Cubic K2GaBO4 from first principles

This crystal was built from Rb2AlBO4 (F-43m; itself a randomly generated crystal) by replacing Rb by K, then replacing Al by Ga.

Method
We optimised the atoms and lattice with plane-wave r2SCAN in our DFT code, keeping the symmetry. We then ran the hybrid HSEsol (VASP) on the result. For comparison we relaxed it with PBEsol (our DFT code) and the machine-learned potential SevenNet-l3i5.

Computing times, on virtual CPUs of a shared Intel Xeon (Granite Rapids) server
Method | k-points | One run
r2SCAN (our DFT code) | 6×6×6 | 26 s on 1 CPU
r2SCAN (VASP) | 6×6×6 | not given
PBEsol (our DFT code) | 6×6×6 | 17 s on 1 CPU
revTPSS (VASP) | 6×6×6 | not given
HSEsol (VASP) | 3×3×3 | not given
SevenNet-l3i5 | n/a | under 1 s on 1 CPU
One run is the wall time to compute the 8-atom cell from scratch, at fixed geometry with those k-points, plus any analysis of its bands, orbitals and charges, which differs between methods.

A machine-learned potential finds that this structure, once disturbed, distorts and gains at least 72 meV per atom.

Structure
data_K2GaBO4
_symmetry_space_group_name_H-M 'F-43m'
_symmetry_Int_Tables_number 216
_cell_length_a 7.547
_cell_length_b 7.547
_cell_length_c 7.547
_cell_angle_alpha 90
_cell_angle_beta 90
_cell_angle_gamma 90
loop_
_atom_site_label
_atom_site_fract_x
_atom_site_fract_y
_atom_site_fract_z
B1 0 0 0
O1 0.1125 0.1125 0.8875
Ga1 0.25 0.25 0.75
K1 0 0 0.5
K2 0.25 0.25 0.25

Properties
Band gap (eV): r2SCAN gives 4.21, HSEsol gives 5.10, PBEsol gives 3.38
Formation energy (eV/atom): r2SCAN gives −2.079, PBEsol gives −1.940, SevenNet-l3i5 gives −1.885
Volume per atom (Å³): r2SCAN gives 13.43, PBEsol gives 13.49, SevenNet-l3i5 gives 13.72
Mean static permittivity: PBEsol gives 34.7
Bulk modulus (GPa): r2SCAN gives 123, PBEsol gives 117, SevenNet-l3i5 gives 112
Harmonic-mean electron mass (m_e): r2SCAN gives 0.438, PBEsol gives 0.427
Mean electronic permittivity: PBEsol gives 3.02

In r2SCAN the gap is nearly direct; the valence edge is mainly O p; the conduction edge is mainly K s and O s.

Stability
At 0 K, PBEsol finds it unstable, with imaginary vibration at the zone centre (down to 215i cm⁻¹).